Relaxed point defects in AlTlBeO4 (Pnma)

Each is one defect in a periodic cell, named by the atoms that it adds and removes. Nearby atoms may have rearranged, and its site needn't be the most stable one. Unless it was free, the lattice is the bulk crystal's, which may come from another functional.

Al in place of one O atom (Al17Be16O63Tl16, charge +5), loosely relaxed in r2SCAN:
112
Lattice="0 -5.8751 -9.2325 0 5.8751 -9.2325 10.6978 -5.8751 0" pbc="T T T"
O 6.856 -3.111 -17.253
Tl 2.405 -1.605 -16.257
Al 5.33 -2.971 -16.151
Tl 8.215 -4.407 -15.984
O 0.928 1.467 -15.077
O 9.266 -6.033 -15.018
O 6.049 -4.407 -15.027
O 5.933 -1.49 -15.005
O 3.853 -2.742 -14.929
O 0.655 -1.486 -14.91
Be 4.744 -1.819 -14.021
Tl 2.928 -4.406 -13.87
Al 0.054 -0.044 -13.86
Tl 7.852 -7.332 -13.706
Tl 7.852 -1.481 -13.705
Be 6.159 -4.406 -13.454
O 10.161 -4.407 -12.91
O 10.004 -7.333 -12.771
O 6.869 -5.694 -12.687
O 1.516 -3.121 -12.663
O 6.869 -3.119 -12.686
O 1.556 0.176 -12.725
O 1.556 2.759 -12.726
O 4.621 -1.469 -12.563
O 4.737 -4.407 -12.503
Be 0.733 -4.408 -11.959
Be 0.809 1.467 -11.921
Tl 2.418 -1.465 -11.578
Al 5.418 -5.861 -11.469
Tl 8.391 -4.407 -11.55
Al 5.418 -2.952 -11.469
Al 5.44 -0.022 -11.479
Be 9.897 -7.34 -11.198
Be 9.898 -1.474 -11.198
O 6.009 -7.337 -10.456
O 6.009 -1.477 -10.456
O 9.183 -8.608 -10.423
O 9.172 -6.062 -10.39
O 0.648 -4.407 -10.365
O 6.168 -4.407 -10.439
O 9.173 -2.751 -10.39
O 3.872 -0.196 -10.387
O 9.183 -0.206 -10.423
O 0.73 1.468 -10.359
O 6.139 1.468 -10.419
O 3.921 -6.056 -10.303
O 3.921 -2.758 -10.303
O 0.631 -1.479 -10.263
O 0.631 4.415 -10.263
Tl 2.724 -4.407 -9.833
Be 4.584 -7.375 -9.531
Be 4.584 -1.439 -9.532
Al 10.634 -8.785 -9.261
Al 10.684 -5.862 -9.265
Al 10.685 -2.952 -9.265
Al 10.634 -0.029 -9.262
Tl 2.951 1.469 -9.345
Tl 7.779 -7.365 -9.124
Tl 7.779 -1.448 -9.124
Be 6.488 -4.406 -8.973
Be 6.177 1.469 -8.848
O 9.941 -10.283 -8.288
O 9.954 -7.358 -8.16
O 10.046 -4.407 -8.211
O 9.955 -1.456 -8.159
O 6.696 -5.664 -8.064
O 1.54 -5.618 -8.067
O 1.539 -3.197 -8.068
O 6.697 -3.149 -8.064
O 1.492 0.207 -8.127
O 1.491 2.728 -8.128
O 4.623 -7.394 -7.957
O 4.623 -1.418 -7.958
O 6.856 0.173 -8.02
O 4.712 1.469 -7.943
Be 0.418 -4.407 -7.34
Be 0.787 1.467 -7.297
Tl 2.405 -1.337 -7.024
Al 2.475 -4.409 -6.948
Al 5.329 0.033 -6.919
Al 5.4 -6.011 -6.814
Tl 8.3 -4.407 -6.815
Al 5.4 -2.803 -6.814
Be 9.903 -7.35 -6.588
Be 9.904 -1.464 -6.588
O 3.616 -5.66 -6.315
O 3.616 -3.156 -6.319
O 5.976 -4.407 -5.869
O 9.266 -8.656 -5.785
O 9.186 -6.081 -5.785
O 9.186 -2.733 -5.785
O 5.932 -1.449 -5.772
O 0.655 -1.453 -5.678
O 3.852 -0.197 -5.696
O 0.768 1.468 -5.721
Be 4.745 -1.117 -4.787
Al 0.054 -2.895 -4.628
Al 0.023 0.004 -4.642
Al 0.023 2.932 -4.642
Tl 3.111 -4.406 -4.328
Be 6.226 -4.407 -4.265
O 10.074 -4.407 -3.634
O 10.004 -7.357 -3.539
O 6.891 -5.697 -3.471
O 6.89 -3.117 -3.471
O 1.517 0.181 -3.431
O 4.853 -4.407 -3.279
O 4.621 -1.468 -3.33
Tl 2.418 -1.477 -2.345
Tl 8.323 -4.407 -2.235
Al 5.44 -2.917 -2.247
O 3.872 -2.743 -1.154

Al in place of one O atom (Al17Be16O63Tl16, charge +4, atomic moments summing to 0.7 μB), loosely relaxed in r2SCAN:
112
Lattice="0 -5.8751 -9.2325 0 5.8751 -9.2325 10.6978 -5.8751 0" pbc="T T T"
O 4.355 -1.741 -17.396
O 6.806 -3.132 -17.31
Al 5.232 -2.979 -16.183
Tl 8.215 -4.418 -16.05
Tl 2.249 -1.148 -15.985
O 5.899 -1.461 -15.225
O 6.033 -4.405 -15.077
O 9.15 -6.031 -14.998
O 3.762 -2.683 -15.019
O 3.891 -0.106 -14.916
O 0.703 1.467 -14.911
O 0.533 -1.432 -14.816
Be 4.53 -1.486 -14.212
Tl 2.938 -4.347 -13.968
Tl 7.654 -1.485 -13.864
Al 10.652 -8.795 -13.825
Al 10.615 -5.846 -13.792
Al 10.612 -2.918 -13.835
Be 6.132 -4.427 -13.503
O 10.016 -4.386 -12.789
O 9.914 -7.319 -12.724
O 6.838 -5.695 -12.701
O 1.474 -3.108 -12.699
O 6.866 -3.149 -12.705
O 4.645 -1.496 -12.651
O 1.473 0.209 -12.692
O 1.395 2.767 -12.71
O 4.69 -4.442 -12.566
Be 0.796 -4.382 -11.912
Be 0.765 1.481 -11.877
Tl 2.414 -1.474 -11.672
Al 5.364 -5.892 -11.57
Al 5.346 -2.956 -11.574
Al 5.392 -0.033 -11.571
Tl 8.265 -4.42 -11.432
Be 9.548 -1.461 -11.355
Be 9.909 -7.334 -11.16
O 3.562 2.994 -10.567
O 5.975 -7.35 -10.5
O 6.05 -4.422 -10.471
O 6.026 -1.512 -10.516
O 3.898 -0.28 -10.458
O 9.236 -0.199 -10.475
O 9.255 -8.667 -10.374
O 3.854 -2.765 -10.423
O 9.324 -2.696 -10.412
O 6.068 1.458 -10.446
O 9.183 -6.051 -10.318
O 0.807 -4.43 -10.3
O 0.657 -1.453 -10.252
O 0.765 1.482 -10.307
O 3.821 -6.157 -10.14
O 1.181 4.573 -9.926
Be 4.588 -1.521 -9.609
Tl 2.953 -4.332 -9.329
Al 0.058 -2.936 -9.265
Tl 2.972 1.205 -9.341
Al 2.896 4.065 -9.289
Be 5.189 -6.811 -9.231
Al 0.025 0.025 -9.23
Al 0.105 2.978 -9.238
Tl 7.855 -7.42 -9.104
Tl 7.763 -1.507 -9.136
Be 6.057 -4.429 -8.903
Be 6.141 1.44 -8.883
O 6.367 -5.936 -8.319
O 10.186 -10.372 -8.185
O 10.164 -4.319 -8.187
O 10.045 -1.418 -8.17
O 1.77 2.863 -8.204
O 9.986 -7.369 -8.144
O 6.886 -3.25 -8.093
O 6.876 0.155 -8.086
O 1.521 -3.176 -8.031
O 4.622 -1.494 -8.028
O 1.498 0.181 -8.037
O 4.713 1.399 -7.98
O 4.652 -4.346 -7.891
Be 0.852 1.484 -7.271
Be 0.595 -4.113 -7.144
Tl 8.344 -4.349 -6.862
Al 5.338 -2.907 -6.913
Tl 2.412 -1.466 -6.945
Al 5.34 -0.017 -6.928
Al 5.347 -5.739 -6.774
Be 9.878 -7.333 -6.58
Be 9.852 -1.42 -6.567
O 5.971 -1.469 -5.896
O 9.163 -8.621 -5.811
O 9.134 -6.043 -5.837
O 6.158 -4.385 -5.831
O 9.168 -2.702 -5.768
O 3.828 -0.186 -5.759
O 3.841 -2.745 -5.723
O 0.583 -1.453 -5.651
O 0.722 1.526 -5.724
Be 4.569 -1.454 -4.979
Al 10.643 -5.827 -4.667
Tl 2.928 -4.356 -4.585
Tl 7.739 -1.472 -4.514
Be 6.159 -4.376 -4.233
O 9.878 -7.313 -3.591
O 10.048 -4.392 -3.587
O 6.883 -5.687 -3.478
O 1.455 0.241 -3.523
O 6.805 -3.093 -3.427
O 4.585 -1.442 -3.378
O 4.74 -4.414 -3.334
Tl 2.431 -1.422 -2.77
Tl 8.255 -4.353 -2.26
Al 5.291 -2.955 -2.228
Al 10.623 -5.866 -0.113

Al in place of one Be atom (Al17Be15O64Tl16, charge +1), loosely relaxed in r2SCAN:
112
Lattice="0 -5.8751 -9.2325 0 5.8751 -9.2325 10.6978 -5.8751 0" pbc="T T T"
O 6.856 -3.123 -17.295
Al 5.345 -2.936 -16.157
Tl 2.421 -1.531 -16.211
Tl 8.228 -4.407 -16.024
O 6.087 -4.407 -15.055
O 5.964 -1.463 -15.128
O 9.219 -6.038 -15.004
O 3.858 -2.763 -14.99
O 3.815 -0.187 -15.008
O 0.627 -1.454 -14.88
O 0.762 1.468 -14.83
Be 4.549 -1.467 -14.204
Tl 2.949 -4.407 -13.902
Al 10.682 -5.899 -13.786
Al 10.682 -2.915 -13.786
Tl 7.749 -1.468 -13.785
Be 6.153 -4.407 -13.481
O 9.945 -7.339 -12.761
O 10.069 -4.407 -12.785
O 6.864 -5.693 -12.695
O 1.505 -3.12 -12.707
O 6.863 -3.122 -12.695
O 1.508 0.187 -12.677
O 1.508 2.749 -12.677
O 4.734 -4.407 -12.562
O 4.615 -1.46 -12.633
Be 0.801 -4.407 -11.922
Be 0.802 1.468 -11.879
Tl 2.411 -1.466 -11.626
Al 5.363 -5.884 -11.546
Al 5.363 -2.93 -11.546
Al 5.37 -0.003 -11.529
Tl 8.28 -4.407 -11.446
Be 9.873 -7.325 -11.192
Be 9.873 -1.488 -11.192
O 5.978 -7.346 -10.503
O 5.977 -1.469 -10.503
O 9.18 -8.616 -10.408
O 3.849 -6.079 -10.407
O 9.178 -6.059 -10.373
O 6.089 -4.407 -10.444
O 9.179 -2.754 -10.373
O 3.849 -2.735 -10.407
O 3.849 -0.181 -10.394
O 9.18 -0.197 -10.408
O 6.11 1.468 -10.44
O 0.746 -4.407 -10.341
O 0.611 -1.452 -10.293
O 0.738 1.468 -10.314
O 0.611 4.389 -10.293
Be 4.548 -7.356 -9.591
Be 4.548 -1.458 -9.591
Tl 2.991 -4.407 -9.387
Al 10.681 -8.78 -9.31
Tl 2.946 1.469 -9.319
Al 10.691 -5.87 -9.238
Al 10.692 -2.944 -9.238
Tl 7.752 -7.342 -9.143
Tl 7.752 -1.472 -9.143
Be 6.152 -4.407 -8.869
Be 6.156 1.468 -8.869
O 10.031 -10.282 -8.259
O 1.537 -5.755 -8.152
O 10.069 -4.407 -8.199
O 1.536 -3.059 -8.153
O 9.961 -7.36 -8.149
O 6.844 -5.689 -8.066
O 6.845 -3.125 -8.066
O 9.961 -1.453 -8.149
O 1.501 0.187 -8.091
O 6.855 0.184 -8.063
O 1.501 2.75 -8.09
O 4.592 -7.349 -8.015
O 4.708 -4.406 -7.96
O 4.592 -1.464 -8.015
O 4.726 1.469 -7.951
Al 0.811 -4.407 -7.287
Be 0.795 1.468 -7.291
Tl 2.422 -1.408 -6.979
Al 5.334 -5.872 -6.924
Al 5.335 -2.941 -6.924
Al 5.345 -0.002 -6.924
Tl 8.288 -4.406 -6.846
Be 9.898 -7.353 -6.572
Be 9.898 -1.461 -6.571
O 5.964 -1.476 -5.895
O 9.219 -8.651 -5.773
O 9.191 -6.074 -5.776
O 6.073 -4.407 -5.828
O 3.816 -2.752 -5.776
O 9.191 -2.739 -5.775
O 3.857 -0.176 -5.757
O 0.746 1.469 -5.718
O 0.627 -1.484 -5.648
Be 4.549 -1.472 -4.971
Tl 2.996 -4.407 -4.616
Tl 7.748 -1.472 -4.553
Al 0 0.003 -4.628
Al -0.001 2.934 -4.628
Be 6.167 -4.407 -4.255
O 10.076 -4.407 -3.599
O 9.946 -7.349 -3.528
O 6.866 -5.69 -3.458
O 6.866 -3.124 -3.459
O 1.505 0.181 -3.475
O 4.615 -1.478 -3.401
O 4.753 -4.407 -3.32
Tl 2.412 -1.472 -2.394
Al 5.369 -2.937 -2.297
Tl 8.297 -4.406 -2.241
O 3.849 -2.758 -1.162
Al 10.681 -5.909 -0.077

Tl in place of one O atom (Al16Be16O63Tl17, charge +1), loosely relaxed in r2SCAN:
112
Lattice="0 -5.8751 -9.2325 0 5.8751 -9.2325 10.6978 -5.8751 0" pbc="T T T"
O 6.859 -3.129 -17.239
Tl 2.387 -1.469 -16.236
Al 5.348 -2.983 -16.086
Tl 8.296 -4.407 -16.037
O 9.207 -6.042 -14.972
O 6.053 -4.407 -14.993
O 3.807 -2.753 -14.967
O 6.004 -1.556 -15.007
O 3.88 -0.201 -14.977
O 0.61 -1.463 -14.897
O 0.805 1.468 -14.949
Be 4.522 -1.517 -14.136
Tl 2.886 -4.407 -13.92
Al 0.037 0.004 -13.856
Tl 7.804 -7.319 -13.662
Tl 7.805 -1.494 -13.663
Be 6.139 -4.407 -13.426
O 9.942 -7.327 -12.756
O 10.127 -4.407 -12.832
O 1.398 -3.103 -12.735
O 1.535 0.167 -12.683
O 1.535 2.767 -12.683
O 6.857 -5.681 -12.638
O 6.857 -3.133 -12.638
O 4.592 -1.479 -12.572
O 4.726 -4.406 -12.476
Be 0.533 -4.407 -11.991
Be 0.837 1.468 -11.897
Tl 2.433 -1.469 -11.552
Al 5.41 -5.908 -11.456
Tl 8.367 -4.406 -11.504
Al 5.411 -2.905 -11.456
Al 5.374 0.014 -11.51
Be 9.877 -7.333 -11.176
Be 9.878 -1.479 -11.176
Tl 2.682 -4.406 -10.773
O 6.06 -7.411 -10.486
O 6.061 -1.403 -10.485
O 9.121 -8.578 -10.384
O 9.189 -6.047 -10.362
O 0.333 -4.406 -10.421
O 6.193 -4.407 -10.404
O 9.19 -2.766 -10.361
O 9.121 -0.235 -10.384
O 6.113 1.468 -10.411
O 0.606 -1.482 -10.272
O 3.885 -0.165 -10.345
O 0.752 1.468 -10.328
O 0.606 4.419 -10.271
O 4.033 -6.127 -10.222
O 4.033 -2.686 -10.222
Be 4.636 -7.408 -9.517
Be 4.636 -1.406 -9.517
Tl 2.952 1.468 -9.286
Al 10.656 -8.828 -9.239
Al 0.001 0.002 -9.247
Al 10.656 0.016 -9.239
Al 0.001 2.935 -9.247
Tl 7.77 -7.361 -9.102
Tl 7.771 -1.452 -9.101
Be 6.48 -4.407 -8.932
Be 6.159 1.468 -8.829
O 10.071 -10.282 -8.163
O 10.059 -4.407 -8.213
O 9.942 -7.359 -8.144
O 1.521 -5.681 -8.122
Tl 3.601 -4.408 -8.146
O 1.521 -3.134 -8.123
O 9.942 -1.454 -8.143
O 1.497 0.184 -8.092
O 1.497 2.752 -8.092
O 6.769 -5.666 -8.03
O 6.77 -3.148 -8.031
O 6.859 0.19 -8.006
O 4.673 -7.38 -7.928
O 4.673 -1.435 -7.928
O 4.727 1.468 -7.911
Be 0.807 -4.407 -7.308
Be 0.793 1.468 -7.307
Tl 2.388 -1.471 -7.005
Al 5.348 0.043 -6.853
Al 5.47 -6.032 -6.763
Tl 8.34 -4.407 -6.797
Al 5.47 -2.783 -6.764
Be 9.88 -7.39 -6.575
Be 9.88 -1.424 -6.574
O 6.034 -4.408 -5.864
O 9.154 -6.111 -5.797
O 9.153 -2.702 -5.797
O 6.004 -1.384 -5.774
O 9.207 -8.647 -5.74
O 3.882 -2.739 -5.744
O 0.611 -1.477 -5.665
O 3.806 -0.187 -5.736
O 0.698 1.468 -5.748
Be 4.522 -1.422 -4.904
Al 10.66 -5.888 -4.675
Al 10.659 -2.927 -4.675
Tl 2.964 -4.407 -4.65
Al 0.037 -2.943 -4.624
Be 6.137 -4.407 -4.246
O 9.94 -4.408 -3.709
O 9.943 -7.362 -3.523
O 6.839 -5.68 -3.475
O 6.838 -3.133 -3.475
O 1.399 0.164 -3.503
O 4.731 -4.407 -3.31
O 4.59 -1.46 -3.34
Al 5.374 -2.954 -2.277
Tl 2.433 -1.473 -2.32
Tl 8.278 -4.406 -2.186
O 3.885 -2.774 -1.112

Tl in place of one O atom (Al16Be16O63Tl17, charge +3), loosely relaxed in r2SCAN:
112
Lattice="0 -5.8751 -9.2325 0 5.8751 -9.2325 10.6978 -5.8751 0" pbc="T T T"
O 6.873 -3.127 -17.261
Tl 2.385 -1.486 -16.23
Tl 8.317 -4.407 -16.063
Al 5.365 -2.973 -16.103
O 9.194 -6.055 -14.983
O 6.053 -4.407 -15.012
O 3.828 -2.738 -14.986
O 6.012 -1.55 -15.019
O 3.892 -0.187 -14.991
O 0.78 1.468 -14.953
O 0.621 -1.478 -14.872
Be 4.535 -1.505 -14.146
Al 0.01 0.007 -13.87
Tl 7.803 -7.323 -13.677
Tl 7.803 -1.49 -13.678
Be 6.16 -4.407 -13.461
O 10.077 -4.407 -12.839
O 9.96 -7.35 -12.748
O 6.827 -5.675 -12.657
O 6.828 -3.138 -12.657
O 1.497 0.204 -12.717
O 1.497 2.732 -12.717
O 1.508 -3.137 -12.626
O 4.575 -1.468 -12.576
O 4.615 -4.407 -12.445
Be 0.567 -4.406 -11.977
Be 0.785 1.468 -11.902
Tl 2.415 -1.347 -11.591
Al 5.393 -5.907 -11.495
Tl 8.34 -4.406 -11.49
Al 5.393 -2.908 -11.496
Al 5.354 0.009 -11.502
Be 9.896 -7.352 -11.17
Be 9.896 -1.461 -11.17
Tl 2.714 -4.407 -10.792
O 5.988 -7.359 -10.467
O 5.987 -1.456 -10.467
O 9.2 -8.637 -10.38
O 9.169 -6.07 -10.368
O 0.624 -4.407 -10.386
O 6.132 -4.407 -10.417
O 9.17 -2.743 -10.367
O 9.2 -0.176 -10.38
O 6.096 1.467 -10.415
O 3.899 -6.064 -10.317
O 3.897 -2.751 -10.318
O 0.626 -1.467 -10.263
O 3.861 -0.183 -10.325
O 0.729 1.468 -10.328
O 0.626 4.404 -10.263
Be 4.587 -7.382 -9.519
Be 4.587 -1.433 -9.519
Tl 2.948 1.468 -9.252
Al 10.689 -5.869 -9.233
Al 0 -2.914 -9.199
Al 10.689 -2.944 -9.233
Al 0 5.85 -9.199
Tl 7.772 -7.379 -9.137
Tl 7.772 -1.434 -9.136
Be 6.477 -4.407 -8.947
Be 6.16 1.468 -8.837
O 10.099 -10.282 -8.205
O 10.054 -4.407 -8.196
O 9.947 -7.35 -8.134
O 1.541 -5.69 -8.097
O 6.784 -5.668 -8.05
Tl 3.567 -4.406 -8.057
O 1.541 -3.123 -8.097
O 9.947 -1.464 -8.134
O 1.491 0.192 -8.076
O 1.491 2.744 -8.076
O 6.784 -3.146 -8.05
O 6.873 0.188 -8.028
O 4.661 -7.349 -7.949
O 4.661 -1.466 -7.949
O 4.735 1.468 -7.917
Be 0.804 -4.407 -7.304
Be 0.785 1.468 -7.285
Tl 2.385 -1.453 -6.997
Al 5.365 0.034 -6.87
Al 5.495 -6.031 -6.778
Tl 8.333 -4.407 -6.795
Al 5.496 -2.784 -6.777
Be 9.878 -7.358 -6.561
Be 9.877 -1.456 -6.561
O 6.045 -4.407 -5.861
O 9.174 -6.084 -5.767
O 3.893 -2.752 -5.759
O 9.172 -2.729 -5.767
O 6.012 -1.39 -5.785
O 3.828 -0.201 -5.754
O 9.195 -8.633 -5.75
O 0.736 1.468 -5.698
O 0.621 -1.461 -5.639
Be 4.535 -1.434 -4.913
Tl 2.894 1.468 -4.805
Tl 2.966 -4.407 -4.66
Al 10.676 -5.893 -4.629
Al 0.01 -2.946 -4.637
Al 10.675 -2.921 -4.629
Be 6.13 -4.407 -4.236
O 9.996 -4.407 -3.651
O 9.96 -7.339 -3.516
O 6.836 -5.691 -3.453
O 6.835 -3.122 -3.453
O 1.509 0.199 -3.393
O 4.718 -4.407 -3.302
O 4.574 -1.471 -3.343
Tl 2.414 -1.592 -2.359
Al 5.354 -2.948 -2.269
Tl 8.242 -4.406 -2.189
O 3.86 -2.756 -1.093

Tl in place of one O atom (Al16Be16O63Tl17, charge +5), loosely relaxed in r2SCAN:
112
Lattice="0 -5.8751 -9.2325 0 5.8751 -9.2325 10.6978 -5.8751 0" pbc="T T T"
O 6.872 -3.129 -17.254
Tl 2.381 -1.515 -16.206
Tl 8.325 -4.407 -16.059
Al 5.369 -2.976 -16.091
O 3.875 -0.113 -15.125
O 9.194 -6.055 -14.984
O 6.048 -4.407 -15.011
O 3.833 -2.719 -14.962
O 6.003 -1.555 -14.977
O 0.62 -1.477 -14.875
O 0.758 1.468 -14.941
Be 4.552 -1.518 -14.123
Al 0.007 0.009 -13.869
Tl 7.818 -7.325 -13.657
Tl 7.818 -1.488 -13.657
Be 6.196 -4.407 -13.47
O 9.96 -7.348 -12.75
O 10.078 -4.407 -12.828
O 6.82 -5.678 -12.656
O 1.504 -3.132 -12.653
O 6.82 -3.135 -12.656
O 1.497 0.202 -12.721
O 1.497 2.734 -12.721
O 4.536 -1.491 -12.546
O 4.61 -4.407 -12.403
Be 0.535 -4.407 -11.971
Be 0.787 1.468 -11.903
Tl 2.383 -1.338 -11.584
Tl 8.364 -4.406 -11.499
Al 5.338 0.011 -11.492
Al 5.436 -5.896 -11.448
Al 5.437 -2.918 -11.448
Be 9.894 -7.359 -11.176
Be 9.894 -1.455 -11.175
Tl 2.76 -4.406 -11.077
O 5.983 -7.367 -10.457
O 5.984 -1.448 -10.456
O 9.209 -8.653 -10.394
O 9.168 -6.084 -10.356
O 0.687 -4.407 -10.383
O 6.206 -4.407 -10.426
O 9.169 -2.73 -10.356
O 9.209 -0.16 -10.393
O 6.06 1.468 -10.41
O 0.632 -1.478 -10.264
O 3.842 -0.224 -10.311
O 0.731 1.468 -10.329
O 0.632 4.414 -10.264
O 3.95 -5.95 -10.123
O 3.952 -2.863 -10.124
Be 4.607 -7.377 -9.485
Be 4.609 -1.437 -9.484
Tl 2.944 1.468 -9.272
Al 10.693 -5.872 -9.236
Al 0.004 -2.932 -9.228
Al 10.693 -2.942 -9.236
Al 0.005 5.868 -9.228
Tl 7.788 -7.393 -9.135
Tl 7.789 -1.421 -9.133
Be 6.554 -4.407 -8.964
Be 6.147 1.468 -8.837
Tl 3.38 -4.408 -8.277
O 10.114 -10.282 -8.22
O 10.052 -4.407 -8.203
O 9.98 -7.37 -8.142
O 1.553 -5.676 -8.057
O 6.769 -5.669 -8.062
O 1.553 -3.139 -8.057
O 6.771 -3.145 -8.062
O 9.98 -1.445 -8.141
O 1.499 0.193 -8.079
O 1.499 2.742 -8.079
O 6.872 0.19 -8.021
O 4.683 -7.356 -7.924
O 4.684 -1.459 -7.924
O 4.724 1.468 -7.909
Be 0.766 -4.407 -7.267
Be 0.773 1.468 -7.298
Tl 2.382 -1.425 -6.973
Al 5.369 0.037 -6.859
Al 5.538 -6.052 -6.765
Tl 8.336 -4.407 -6.79
Al 5.538 -2.762 -6.765
Be 9.88 -7.368 -6.568
Be 9.88 -1.446 -6.568
O 6.045 -4.407 -5.88
O 3.875 -2.826 -5.893
O 9.194 -8.634 -5.752
O 9.163 -6.094 -5.778
O 9.162 -2.719 -5.778
O 6.003 -1.385 -5.744
O 3.833 -0.22 -5.729
O 0.722 1.468 -5.712
O 0.62 -1.462 -5.642
Be 4.552 -1.422 -4.891
Tl 2.853 1.468 -4.899
Tl 2.941 -4.407 -4.666
Al 10.657 -5.899 -4.639
Al 0.007 -2.948 -4.636
Al 10.656 -2.915 -4.639
Be 6.108 -4.407 -4.243
O 9.988 -4.407 -3.66
O 9.961 -7.342 -3.517
O 6.804 -5.693 -3.456
O 6.804 -3.12 -3.456
O 1.505 0.194 -3.421
O 4.688 -4.407 -3.304
O 4.536 -1.447 -3.314
Tl 2.383 -1.6 -2.352
Al 5.337 -2.95 -2.26
Tl 8.227 -4.407 -2.203
O 3.841 -2.715 -1.079

Tl in place of one O atom (Al16Be16O63Tl17, charge -1), loosely relaxed in r2SCAN:
112
Lattice="0 -5.8751 -9.2325 0 5.8751 -9.2325 10.6978 -5.8751 0" pbc="T T T"
O 6.914 -3.149 -17.339
Al 5.47 -2.842 -16.222
Tl 8.245 -4.414 -16.032
Tl 2.287 -2.543 -15.447
O 6.22 -4.535 -15.065
O 9.163 -6.025 -14.984
O 3.997 -0.15 -15.022
O 0.755 1.459 -14.92
O 4.418 -2.792 -14.808
O 0.463 -1.457 -14.798
Be 4.756 -1.392 -14.229
Al 10.631 -5.866 -13.816
Tl 3.032 -4.51 -13.793
Tl 7.792 -1.445 -13.74
Be 6.178 -4.399 -13.506
O 10.075 -4.378 -12.819
O 9.815 -7.323 -12.723
O 6.882 -5.671 -12.664
O 6.881 -3.108 -12.723
O 4.679 -1.377 -12.653
O 1.484 0.187 -12.728
O 1.531 2.764 -12.702
O 1.28 -3.079 -12.605
O 4.791 -4.413 -12.534
Be 0.668 -4.397 -11.883
Be 0.814 1.479 -11.919
Tl 2.381 -1.477 -11.675
Al 5.393 -2.88 -11.59
Al 5.341 0.039 -11.566
Al 5.386 -5.878 -11.546
Tl 8.299 -4.409 -11.448
Be 9.837 -7.344 -11.171
Be 9.846 -1.484 -11.207
O 6.024 -7.357 -10.555
O 3.906 -6.115 -10.469
O 6.132 -4.349 -10.455
O 3.881 -2.647 -10.514
O 5.983 -1.419 -10.536
O 6.066 1.488 -10.458
O 9.18 -6.061 -10.399
O 9.189 -2.746 -10.399
O 9.045 -0.227 -10.441
O 3.815 -0.135 -10.42
O 0.719 1.457 -10.368
O 9.131 -8.618 -10.347
O 0.503 -4.432 -10.32
O 0.592 -1.481 -10.277
O 0.58 4.46 -10.254
Be 4.617 -7.35 -9.641
Be 4.548 -1.407 -9.645
Tl 2.965 -4.242 -9.464
Al 10.464 0.023 -9.353
Al 10.655 -8.802 -9.259
Al 10.672 -5.883 -9.28
Al 10.672 -2.949 -9.274
Tl 2.937 1.477 -9.287
Tl 7.705 -1.488 -9.156
Tl 7.742 -7.304 -9.128
Be 6.19 -4.357 -8.89
Be 6.147 1.466 -8.889
O 9.986 -4.422 -8.285
O 9.887 -7.341 -8.152
O 1.421 2.663 -8.176
O 10.105 -10.38 -8.144
O 4.745 -7.3 -8.071
O 6.936 -5.608 -8.128
O 6.88 -3.091 -8.08
O 4.594 -1.458 -8.075
O 9.963 -1.407 -8.143
O 1.434 0.147 -8.098
O 6.838 0.188 -8.121
O 4.811 -4.384 -7.967
O 1.312 -3.035 -7.984
O 4.748 1.514 -7.937
Tl 2.453 -6.273 -7.802
Be 0.653 1.403 -7.347
Be 0.53 -4.041 -7.131
Al 5.458 -5.808 -6.952
Al 5.363 -2.938 -6.958
Tl 2.415 -1.448 -7.011
Al 5.361 0.003 -6.948
Tl 8.314 -4.407 -6.815
Be 9.888 -7.349 -6.575
Be 9.843 -1.427 -6.556
O 6.216 -7.201 -6.012
O 5.969 -1.488 -5.948
O 9.275 -8.663 -5.801
O 9.161 -6.109 -5.771
O 6.16 -4.347 -5.837
O 3.838 -2.786 -5.821
O 9.066 -2.694 -5.774
O 3.876 -0.24 -5.817
O 0.455 1.49 -5.78
O 0.629 -1.439 -5.632
Be 4.552 -1.506 -5.026
Tl 2.977 -4.447 -4.716
Al 10.661 -5.844 -4.65
Al 0.015 -2.902 -4.587
Al 10.511 -2.928 -4.558
Tl 7.674 -1.431 -4.555
Be 6.165 -4.38 -4.274
O 9.944 -4.432 -3.597
O 9.932 -7.362 -3.528
O 6.855 -5.649 -3.464
O 6.832 -3.101 -3.468
O 4.629 -1.475 -3.457
O 4.726 -4.378 -3.361
O 1.391 0.188 -3.419
Tl 2.414 -1.437 -2.387
Al 5.332 -2.919 -2.343
Tl 8.218 -4.353 -2.216
O 3.857 -2.757 -1.17
